Relaxed structures from a DFT study of interstitial Hf in HfO2 (P21/c)

They can include metastable forms and reference structures, such as a clean host or a free molecule. Learned potentials proposed many of the starting structures, and made any amorphous part.

A periodic cell (Hf49O96, charge +2), relaxed in HSE06:
145
Lattice="-4.2489 10.3633 -5.2169 4.2489 10.3633 5.2169 11.0918 -5.1816 -5.2374" pbc="T T T"
Hf 7.693 5.333 -8.933
O 6.139 6.503 -7.931
O 6.647 3.833 -7.754
O 6.692 9.001 -7.714
O 8.502 11.32 -7.099
O 8.474 0.848 -7.026
O 8.382 5.947 -7.005
O 3.346 6.031 -7.024
Hf 5.065 4.948 -6.759
Hf 5.092 10.144 -6.762
Hf 7.287 2.361 -6.325
Hf 2.196 7.555 -6.33
Hf 7.124 7.565 -6.159
O 3.907 3.431 -6.051
O 9.045 -1.743 -6.039
O 9.035 3.398 -6.05
O -1.179 8.631 -6.039
O 3.921 8.623 -6.043
O 8.882 8.867 -5.964
O 10.618 6.668 -5.672
O 5.738 1.248 -5.354
O 10.865 1.277 -5.351
O 0.623 6.432 -5.353
O 0.695 11.618 -5.44
O 10.896 -3.932 -5.326
O 5.651 6.394 -5.283
O 5.741 11.612 -5.342
O 10.873 11.679 -5.329
O 6.231 3.914 -5.153
O 1.11 9.115 -5.136
O 6.161 9.105 -5.075
O 2.93 12.097 -4.466
O 8.041 1.727 -4.422
O 2.887 6.933 -4.415
O 8.031 6.925 -4.42
O 8.05 12.063 -4.435
O -2.161 12.16 -4.28
Hf 4.654 2.799 -4.166
Hf -0.437 7.963 -4.154
Hf 9.771 -2.39 -4.139
Hf 9.758 2.796 -4.149
Hf 4.594 7.99 -4.11
Hf 9.767 8.036 -4.135
Hf 4.655 13.169 -4.148
Hf 9.747 13.162 -4.144
Hf 6.886 0.197 -3.737
Hf 11.978 0.238 -3.725
Hf 1.756 5.386 -3.721
Hf 6.879 5.375 -3.712
Hf 1.774 10.574 -3.737
Hf 6.859 10.587 -3.685
Hf 11.997 10.586 -3.705
Hf 6.874 15.761 -3.715
Hf 12.036 5.346 -3.65
O 8.605 4.323 -3.452
O 3.51 4.357 -3.479
O 8.624 -0.87 -3.437
O -1.65 9.465 -3.429
O 3.463 9.505 -3.411
O 8.56 9.483 -3.393
O 3.451 14.649 -3.415
O 8.582 14.672 -3.426
O 5.334 1.326 -2.775
O 10.448 6.509 -2.814
O 0.143 11.602 -2.835
O 10.414 1.324 -2.741
O 0.191 6.484 -2.73
O 5.318 6.531 -2.726
O 5.289 11.704 -2.726
O 10.415 11.688 -2.738
O 5.295 16.872 -2.75
O 5.806 3.844 -2.566
O 5.8 -1.344 -2.534
O 0.679 3.83 -2.504
O 10.906 3.839 -2.516
O 0.686 8.977 -2.522
O 5.76 9.037 -2.487
O 10.89 9.025 -2.517
O 0.518 14.102 -2.51
O 5.777 14.209 -2.508
Hf -1.57 12.817 -2.325
O 7.639 0.843 -1.844
O 2.495 0.867 -1.762
O 7.615 6.047 -1.823
O 12.743 6.035 -1.802
O 2.522 6.067 -1.842
O 7.596 11.231 -1.806
O 2.486 11.253 -1.847
O 2.491 16.396 -1.818
Hf 4.233 -0.229 -1.572
Hf 4.263 5.028 -1.61
Hf 9.344 4.986 -1.556
Hf -0.895 4.967 -1.522
Hf -0.88 10.019 -1.549
Hf 4.217 10.161 -1.52
Hf 9.326 10.151 -1.537
Hf 4.231 15.333 -1.539
Hf -0.878 15.49 -1.495
Hf 6.529 2.376 -1.19
Hf 1.314 2.399 -1.096
Hf 11.541 2.389 -1.09
Hf 1.354 7.532 -1.103
Hf 6.45 7.577 -1.102
Hf 11.572 7.566 -1.11
Hf 6.426 12.74 -1.089
Hf 1.381 12.755 -1.099
Hf 1.364 17.936 -1.086
O 8.216 3.445 -0.858
O 3.071 3.482 -0.924
O 13.264 3.475 -0.8
O 8.162 8.644 -0.807
O 3.031 8.673 -0.794
O 3.037 13.845 -0.786
O 9.996 6.45 -0.158
O 4.868 6.475 -0.128
O 4.843 11.624 -0.105
O 5.492 4.028 -0.007
O 0.253 3.93 0.108
O 10.469 3.934 0.101
O 5.358 9.123 0.112
O 10.483 9.102 0.082
O 0.228 9.189 0.105
O 0.222 14.342 0.112
O 5.335 14.278 0.109
O 0.245 19.463 0.106
Hf 4.015 2.824 0.753
O 2.093 6.885 0.773
O 7.19 6.906 0.791
O 12.295 6.908 0.792
O 1.983 12.072 0.778
O 7.162 12.098 0.813
O 2.094 17.252 0.794
Hf 3.806 7.987 1.067
Hf 8.921 7.991 1.061
Hf 3.778 13.164 1.093
Hf 6.043 5.437 1.496
Hf 6.006 10.583 1.529
O 2.587 4.265 1.801
O 2.626 9.471 1.84
O 7.728 9.498 1.787
O 2.604 14.651 1.82
O 4.454 6.514 2.486
O 4.43 11.7 2.511
O 4.935 9.027 2.722
Hf 3.379 10.133 3.719

A periodic cell (Hf49O96, charge +2), relaxed in HSE06:
145
Lattice="-4.2489 10.3633 -5.2169 4.2489 10.3633 5.2169 11.0918 -5.1816 -5.2374" pbc="T T T"
Hf 7.796 5.393 -8.945
O 5.936 6.29 -8.28
O 6.631 3.798 -7.731
O 6.637 8.947 -7.737
O 8.392 6.065 -7.066
O 8.508 11.253 -7.069
O 8.503 0.883 -7.047
O 3.341 6.035 -7.02
Hf 5.069 10.158 -6.752
Hf 5.088 4.933 -6.74
Hf 7.317 2.369 -6.311
Hf 2.181 7.577 -6.291
Hf 7.355 7.612 -6.254
O 9.01 -1.693 -6.051
O 3.897 3.482 -6.003
O 9.016 3.481 -6.024
O 3.912 8.637 -6.047
O -1.224 8.661 -6.016
O 9.039 8.668 -6.002
O 10.815 -3.827 -5.454
O 10.854 1.288 -5.352
O 5.766 6.452 -5.419
O 5.729 11.631 -5.351
O 10.862 11.624 -5.358
O 5.739 1.267 -5.336
O 0.607 6.439 -5.31
O 10.834 6.432 -5.333
O 0.621 11.617 -5.33
O 6.222 3.936 -5.12
O 1.099 9.104 -5.108
O 6.222 9.119 -5.13
O 8.073 12.001 -4.489
O 8.041 1.738 -4.413
O 2.933 6.908 -4.422
O 8.064 6.921 -4.406
O -2.182 12.076 -4.449
O 2.915 12.105 -4.406
Hf 9.78 -2.243 -4.171
Hf 4.648 7.989 -4.157
Hf 4.67 2.82 -4.14
Hf 9.765 2.801 -4.148
Hf -0.454 7.982 -4.132
Hf 9.792 8.002 -4.122
Hf 9.782 13.015 -4.119
Hf -0.451 13.168 -4.138
Hf 4.634 13.159 -4.149
Hf 6.85 0.233 -3.698
Hf 12.019 0.243 -3.726
Hf 1.765 5.394 -3.702
Hf 6.894 5.393 -3.713
Hf 11.972 5.365 -3.719
Hf 1.752 10.58 -3.695
Hf 6.866 10.564 -3.708
Hf 12.021 10.563 -3.711
O 3.482 9.511 -3.452
Hf 6.692 15.75 -3.547
O 8.596 -0.808 -3.433
O 3.477 4.305 -3.419
O 8.615 4.328 -3.424
O -1.645 9.478 -3.393
O 8.59 9.48 -3.407
O 8.446 14.456 -3.353
O 3.49 14.699 -3.419
O 5.321 6.51 -2.77
O 5.316 11.701 -2.752
O 5.301 1.349 -2.718
O 10.435 1.314 -2.738
O 0.198 6.521 -2.721
O 10.466 6.519 -2.711
O 10.441 11.64 -2.715
O 0.163 11.692 -2.713
O 5.214 16.918 -2.662
O 5.8 -1.325 -2.505
O 0.675 3.845 -2.509
O 10.913 3.839 -2.515
O 5.804 3.854 -2.513
O 0.655 9.039 -2.497
O 5.789 9.022 -2.538
O 10.908 9.036 -2.517
O 0.68 14.191 -2.505
O 5.727 14.211 -2.472
O 2.496 0.86 -1.843
O 7.606 0.871 -1.8
O 2.501 6.042 -1.821
O 7.626 6.044 -1.817
O 2.484 11.22 -1.8
O 7.624 11.25 -1.833
O 2.465 16.393 -1.791
O 12.753 5.978 -1.686
Hf 4.226 4.967 -1.555
Hf 4.223 10.15 -1.559
Hf 4.223 -0.206 -1.531
Hf -0.871 4.993 -1.533
Hf 9.34 4.967 -1.523
Hf -0.904 10.151 -1.514
Hf 9.323 10.157 -1.531
Hf -0.871 15.332 -1.545
Hf 4.177 15.326 -1.485
Hf 1.361 2.395 -1.119
Hf 6.437 2.384 -1.092
Hf 11.545 2.353 -1.11
Hf 1.333 7.56 -1.11
Hf 6.459 7.56 -1.128
Hf 11.513 7.618 -1.103
Hf 1.309 12.723 -1.08
Hf 6.444 12.743 -1.105
Hf 1.351 17.894 -1.102
O 3.073 8.608 -0.868
O 3.058 3.465 -0.81
O 8.172 3.456 -0.814
O 13.247 3.512 -0.819
O 8.162 8.642 -0.819
O 3.022 13.806 -0.804
O 4.892 6.434 -0.156
O 4.89 11.627 -0.162
O 9.96 6.445 -0.101
O 5.375 9.116 0.041
O 5.355 3.927 0.101
O 10.498 3.947 0.115
O 0.255 3.979 0.097
O 0.248 9.121 0.108
O 10.469 9.118 0.086
O 0.255 14.289 0.114
O 5.344 14.292 0.104
O 0.092 19.58 0.098
Hf 13.347 5.324 0.27
O 2.097 6.884 0.763
O 7.165 6.923 0.8
O 12.198 7.004 0.824
O 7.211 12.091 0.764
O 2.053 17.29 0.804
O 2.055 12.078 0.852
Hf 3.839 7.929 0.991
Hf 8.896 7.988 1.069
Hf 3.791 13.175 1.057
Hf 6.09 10.576 1.425
Hf 6.019 5.386 1.498
O 2.639 9.465 1.692
O 2.601 4.281 1.818
O 7.779 9.524 1.77
O 2.637 14.689 1.792
O 4.514 11.704 2.395
O 4.431 6.482 2.467
O 5.062 8.928 2.605
Hf 3.585 10.132 3.365

A periodic cell (Hf49O96), relaxed in HSE06:
145
Lattice="-4.2489 10.3633 -5.2169 4.2489 10.3633 5.2169 11.0918 -5.1816 -5.2374" pbc="T T T"
Hf 7.74 5.395 -8.974
O 5.966 6.36 -8.203
O 6.635 3.808 -7.747
O 6.655 8.982 -7.725
O 8.403 6.067 -7.079
O 8.504 11.257 -7.057
O 8.501 0.885 -7.041
O 3.31 5.998 -7.007
Hf 5.057 4.947 -6.749
Hf 5.07 10.168 -6.747
Hf 7.31 2.376 -6.317
Hf 2.186 7.553 -6.318
Hf 7.343 7.596 -6.276
O 3.922 8.626 -6.064
O 9.017 -1.68 -6.027
O 3.904 3.462 -6.01
O 9.012 3.489 -6.027
O -1.212 8.639 -6.031
O 9.035 8.654 -5.997
O 10.857 -3.813 -5.44
O 5.761 6.448 -5.404
O 10.857 11.606 -5.357
O 5.742 1.269 -5.344
O 10.841 1.299 -5.349
O 0.609 6.433 -5.306
O 10.841 6.432 -5.331
O 0.602 11.613 -5.331
O 5.732 11.606 -5.341
O 6.218 3.94 -5.126
O 1.095 9.098 -5.108
O 6.229 9.103 -5.126
O 8.079 12.004 -4.475
O 8.029 1.768 -4.412
O 2.934 6.906 -4.428
O 8.07 6.902 -4.417
O -2.176 12.08 -4.443
O 2.889 12.088 -4.414
Hf 9.773 -2.226 -4.164
Hf 4.651 7.982 -4.165
Hf 4.667 2.816 -4.148
Hf 9.768 2.813 -4.143
Hf -0.471 7.981 -4.137
Hf 9.806 7.978 -4.104
Hf 9.791 13.046 -4.139
Hf 4.612 13.147 -4.136
Hf -0.461 13.169 -4.137
Hf 6.859 0.233 -3.703
Hf 12.007 0.251 -3.716
Hf 1.759 5.398 -3.708
Hf 6.897 5.391 -3.709
Hf 12.002 5.377 -3.705
Hf 12.009 10.545 -3.699
Hf 1.741 10.569 -3.704
Hf 6.88 10.555 -3.709
Hf 6.713 15.761 -3.67
O 3.477 9.502 -3.46
O 8.639 -0.717 -3.441
O 3.473 4.307 -3.427
O 8.616 4.324 -3.411
O -1.659 9.481 -3.409
O 8.598 9.46 -3.406
O 8.452 14.465 -3.353
O 3.472 14.694 -3.424
O 5.318 6.506 -2.771
O 5.316 11.673 -2.757
O 5.298 1.35 -2.725
O 10.437 1.344 -2.727
O 0.194 6.523 -2.72
O 10.477 6.476 -2.687
O 10.442 11.642 -2.721
O 0.165 11.691 -2.715
O 5.191 16.934 -2.654
O 5.814 -1.312 -2.499
O 0.676 3.849 -2.514
O 10.935 3.85 -2.507
O 5.791 3.855 -2.518
O 0.644 9.037 -2.498
O 5.787 9.011 -2.543
O 10.914 8.989 -2.5
O 0.67 14.191 -2.5
O 5.717 14.182 -2.487
O 2.501 0.855 -1.835
O 7.594 0.869 -1.787
O 2.499 6.049 -1.827
O 7.626 6.045 -1.818
O 12.925 6.074 -1.805
O 2.489 11.219 -1.817
O 7.632 11.237 -1.835
O 2.463 16.381 -1.792
Hf 4.222 4.968 -1.557
Hf 4.226 10.145 -1.569
Hf 4.222 -0.213 -1.532
Hf -0.875 4.983 -1.525
Hf 9.358 4.958 -1.502
Hf 9.352 10.125 -1.529
Hf -0.918 10.157 -1.527
Hf -0.885 15.324 -1.534
Hf 4.204 15.332 -1.51
Hf 1.358 2.394 -1.117
Hf 6.424 2.383 -1.094
Hf 11.546 2.377 -1.087
Hf 1.324 7.563 -1.105
Hf 6.468 7.557 -1.122
Hf 1.319 12.722 -1.087
Hf 6.449 12.736 -1.126
Hf 1.337 17.901 -1.108
Hf 11.566 7.492 -1.007
O 3.064 8.612 -0.87
O 3.061 3.468 -0.813
O 8.123 3.459 -0.821
O 13.24 3.521 -0.794
O 8.144 8.657 -0.812
O 3.03 13.812 -0.813
O 4.884 6.432 -0.161
O 4.891 11.626 -0.177
O 9.844 6.47 -0.078
O 5.366 9.121 0.026
O 0.168 19.527 0.02
O 5.345 3.93 0.104
O 10.373 3.857 0.116
O 0.286 4.01 0.087
O 0.248 9.124 0.11
O 10.46 9.128 0.098
O 0.255 14.275 0.122
O 5.351 14.29 0.1
Hf 13.353 5.389 0.331
O 2.096 6.879 0.758
O 7.137 6.942 0.812
O 2.08 12.064 0.801
O 7.208 12.094 0.763
O 2.05 17.271 0.803
O 12.184 7.145 0.988
Hf 3.844 7.93 0.992
Hf 8.91 7.989 1.087
Hf 3.799 13.175 1.05
Hf 6.089 10.572 1.424
Hf 6.016 5.392 1.506
O 2.639 9.436 1.699
O 2.596 4.287 1.821
O 7.782 9.536 1.775
O 2.633 14.676 1.8
O 4.545 11.707 2.38
O 4.42 6.482 2.47
O 5.078 8.921 2.572
Hf 3.576 10.136 3.377

A periodic cell (Hf49O96, charge +1, net moment 1 μB), relaxed in HSE06:
145
Lattice="-4.2489 10.3633 -5.2169 4.2489 10.3633 5.2169 11.0918 -5.1816 -5.2374" pbc="T T T"
Hf 7.714 5.372 -8.933
O 6.139 6.507 -7.952
O 6.628 3.832 -7.75
O 6.644 9.022 -7.737
O 8.473 0.859 -7.036
O 3.312 6.043 -6.951
O 8.455 6.031 -7.047
O 8.464 11.162 -7.042
Hf 5.082 4.977 -6.73
Hf 5.074 10.143 -6.746
Hf 7.314 2.374 -6.311
Hf 7.302 7.553 -6.32
Hf 2.159 7.602 -6.248
O 9.035 8.613 -6.053
O 8.989 -1.71 -6.006
O 3.914 3.464 -6.045
O 9.027 3.455 -6.036
O -1.177 8.606 -6.045
O 3.908 8.637 -6.028
O 10.709 -3.975 -5.342
O 10.845 1.246 -5.336
O 5.736 1.273 -5.343
O 0.607 6.426 -5.275
O 5.731 6.438 -5.336
O 10.849 6.425 -5.345
O 0.64 11.624 -5.334
O 5.738 11.613 -5.334
O 10.854 11.589 -5.34
O 6.229 3.94 -5.127
O 1.093 9.113 -5.096
O 6.225 9.104 -5.13
O 8.042 1.743 -4.417
O 2.91 6.939 -4.37
O 8.047 6.904 -4.43
O -2.232 12.079 -4.426
O 2.933 12.123 -4.399
O 8.067 12.084 -4.437
Hf 9.759 7.991 -4.157
Hf 9.833 13.066 -4.158
Hf 9.768 -2.336 -4.125
Hf 4.67 2.82 -4.146
Hf 9.771 2.812 -4.144
Hf -0.473 7.977 -4.12
Hf 4.657 7.985 -4.137
Hf -0.468 13.151 -4.148
Hf 4.651 13.165 -4.15
Hf 12.002 5.403 -3.752
Hf 6.863 0.232 -3.691
Hf 11.993 0.208 -3.722
Hf 1.753 5.396 -3.678
Hf 6.894 5.397 -3.692
Hf 12.002 10.548 -3.712
Hf 1.761 10.58 -3.696
Hf 6.868 10.573 -3.713
Hf 6.638 15.802 -3.487
O 8.592 -0.833 -3.417
O 3.492 4.326 -3.432
O 8.628 4.327 -3.411
O -1.652 9.49 -3.419
O 3.493 9.523 -3.448
O 8.588 9.499 -3.435
O 3.513 14.72 -3.434
O 8.557 14.671 -3.426
O 10.422 1.341 -2.732
O 5.308 1.362 -2.718
O 0.181 6.515 -2.696
O 5.316 6.512 -2.728
O 10.437 6.522 -2.721
O 0.171 11.686 -2.73
O 5.31 11.702 -2.74
O 10.429 11.68 -2.734
O 5.164 16.975 -2.607
O 5.804 -1.301 -2.491
O 0.664 3.844 -2.488
O 5.811 3.857 -2.507
O 10.968 3.868 -2.502
O 0.666 9.028 -2.503
O 5.793 9.027 -2.53
O 10.877 9.039 -2.53
O 0.674 14.185 -2.523
O 5.731 14.203 -2.468
O 12.872 6.16 -1.936
O 2.468 0.832 -1.793
O 7.618 0.884 -1.797
O 2.487 6.017 -1.786
O 7.635 6.057 -1.807
O 2.489 11.217 -1.813
O 7.608 11.24 -1.822
O 2.446 16.352 -1.778
Hf 4.215 -0.202 -1.522
Hf -0.902 4.96 -1.51
Hf 4.222 4.962 -1.542
Hf 9.385 5.009 -1.523
Hf -0.903 10.144 -1.532
Hf 4.221 10.145 -1.549
Hf 9.315 10.164 -1.538
Hf -0.885 15.306 -1.545
Hf 4.165 15.334 -1.468
Hf 11.55 2.314 -1.129
Hf 1.329 2.381 -1.085
Hf 6.46 2.397 -1.091
Hf 1.32 7.551 -1.091
Hf 6.451 7.562 -1.104
Hf 11.474 7.631 -1.079
Hf 1.314 12.725 -1.1
Hf 6.44 12.739 -1.091
Hf 1.339 17.902 -1.094
O 13.354 3.326 -0.948
O 3.066 8.601 -0.861
O 3.049 3.424 -0.835
O 8.224 3.466 -0.805
O 8.149 8.66 -0.817
O 3.031 13.807 -0.81
Hf 12.68 5.163 -0.11
O 4.878 6.426 -0.135
O 4.885 11.622 -0.14
O 9.852 6.483 -0.032
O 0.238 3.913 0.109
O 5.348 3.923 0.097
O 10.622 3.951 0.093
O 0.248 9.103 0.105
O 5.363 9.12 0.052
O 10.454 9.137 0.093
O 0.247 14.271 0.102
O 5.343 14.286 0.123
O 0.282 19.437 0.073
O 2.068 6.902 0.802
O 7.129 6.959 0.832
O 2.085 12.07 0.762
O 7.198 12.109 0.787
O 2.064 17.255 0.812
O 12.226 6.978 0.895
Hf 3.818 7.94 1.023
Hf 8.876 8.012 1.093
Hf 3.789 13.165 1.07
Hf 6.01 5.388 1.51
Hf 6.061 10.578 1.455
O 2.667 9.496 1.712
O 2.614 4.294 1.779
O 7.775 9.57 1.775
O 2.614 14.658 1.81
O 4.514 11.71 2.447
O 4.419 6.484 2.484
O 5.061 8.94 2.611
Hf 3.573 10.124 3.465

A periodic cell (Hf49O96), relaxed in HSE06:
145
Lattice="-4.2489 10.3633 -5.2169 4.2489 10.3633 5.2169 11.0918 -5.1816 -5.2374" pbc="T T T"
Hf 7.716 5.378 -8.942
O 6.139 6.506 -7.96
O 6.621 3.85 -7.757
O 6.638 9.016 -7.739
O 8.458 6.032 -7.05
O 8.467 0.866 -7.035
O 3.312 6.061 -6.958
O 8.453 11.126 -7.038
Hf 5.07 4.983 -6.744
Hf 5.074 10.13 -6.743
Hf 7.304 2.383 -6.317
Hf 7.302 7.547 -6.32
Hf 2.153 7.6 -6.239
O 9.038 8.607 -6.056
O 8.98 -1.709 -5.991
O 3.911 3.473 -6.036
O 9.026 3.457 -6.032
O -1.172 8.603 -6.041
O 3.903 8.64 -6.014
O 10.764 -3.96 -5.352
O 10.844 1.24 -5.333
O 5.736 1.28 -5.345
O 0.607 6.424 -5.26
O 5.731 6.435 -5.341
O 10.859 6.424 -5.35
O 0.65 11.628 -5.334
O 5.731 11.581 -5.327
O 10.858 11.583 -5.336
O 6.235 3.94 -5.124
O 1.092 9.113 -5.083
O 6.229 9.088 -5.126
O 8.046 1.736 -4.423
O 2.914 6.929 -4.365
O 8.054 6.896 -4.438
O -2.21 12.081 -4.418
O 2.939 12.116 -4.401
O 8.069 12.068 -4.438
Hf 9.764 7.996 -4.154
Hf 9.813 13.11 -4.179
Hf 4.66 13.174 -4.151
Hf 9.76 -2.346 -4.138
Hf 4.674 2.825 -4.144
Hf 9.769 2.813 -4.135
Hf -0.478 7.976 -4.112
Hf 4.664 7.974 -4.132
Hf -0.458 13.153 -4.149
Hf 6.862 0.23 -3.696
Hf 11.993 0.201 -3.721
Hf 1.749 5.395 -3.666
Hf 6.924 5.392 -3.672
Hf 12.013 5.413 -3.74
Hf 1.768 10.581 -3.694
Hf 6.865 10.569 -3.707
Hf 11.984 10.553 -3.706
Hf 6.629 15.801 -3.498
O 8.577 -0.861 -3.408
O 3.49 4.322 -3.422
O 8.654 4.32 -3.391
O -1.65 9.491 -3.415
O 3.493 9.513 -3.44
O 8.575 9.487 -3.428
O 3.509 14.722 -3.424
O 8.512 14.673 -3.426
O 10.42 1.342 -2.73
O 5.315 1.365 -2.72
O 0.181 6.517 -2.687
O 5.325 6.505 -2.726
O 10.422 6.525 -2.747
O 0.178 11.685 -2.73
O 5.311 11.701 -2.735
O 10.423 11.701 -2.739
O 5.164 16.982 -2.58
O 5.804 -1.295 -2.477
O 0.658 3.847 -2.477
O 5.817 3.858 -2.505
O 11.024 3.876 -2.467
O 0.666 9.029 -2.491
O 5.791 9.021 -2.524
O 10.866 9.039 -2.534
O 0.677 14.185 -2.522
O 5.725 14.207 -2.451
O 12.926 6.207 -1.958
O 2.472 0.839 -1.782
O 7.626 0.883 -1.803
O 2.49 6.02 -1.778
O 7.656 6.075 -1.804
O 2.496 11.219 -1.816
O 7.613 11.247 -1.824
O 2.445 16.351 -1.77
Hf 4.215 -0.195 -1.513
Hf -0.922 4.949 -1.501
Hf 4.229 4.963 -1.538
Hf 9.465 5.036 -1.481
Hf -0.902 10.144 -1.527
Hf 4.224 10.142 -1.544
Hf 9.325 10.159 -1.536
Hf -0.881 15.305 -1.541
Hf 4.166 15.336 -1.459
Hf 11.558 2.288 -1.119
Hf 1.329 2.379 -1.081
Hf 6.484 2.404 -1.089
Hf 1.316 7.549 -1.081
Hf 6.464 7.557 -1.096
Hf 11.455 7.557 -1.063
Hf 1.318 12.723 -1.102
Hf 6.442 12.738 -1.088
Hf 1.335 17.902 -1.09
O 13.387 3.262 -0.979
O 3.06 8.604 -0.853
O 3.055 3.43 -0.828
O 8.235 3.47 -0.799
O 8.136 8.686 -0.798
O 3.032 13.809 -0.804
Hf 12.574 5.105 -0.194
O 4.873 6.428 -0.135
O 4.885 11.627 -0.14
O 9.745 6.504 0.031
O 0.237 3.91 0.118
O 5.359 3.928 0.098
O 10.611 3.89 0.127
O 0.246 9.102 0.12
O 5.355 9.128 0.057
O 10.445 9.144 0.104
O 0.251 14.268 0.1
O 5.342 14.287 0.136
O 0.309 19.434 0.072
O 2.095 12.065 0.748
O 2.065 6.903 0.813
O 7.2 12.111 0.79
O 2.066 17.251 0.817
O 12.237 6.917 0.864
O 7.1 6.986 0.857
Hf 3.82 7.946 1.032
Hf 8.872 8.03 1.115
Hf 3.786 13.167 1.079
Hf 6.014 5.395 1.515
Hf 6.053 10.582 1.462
O 2.675 9.503 1.715
O 2.621 4.296 1.775
O 7.766 9.589 1.794
O 2.607 14.658 1.816
O 4.522 11.713 2.447
O 4.417 6.482 2.488
O 5.061 8.94 2.613
Hf 3.564 10.123 3.487
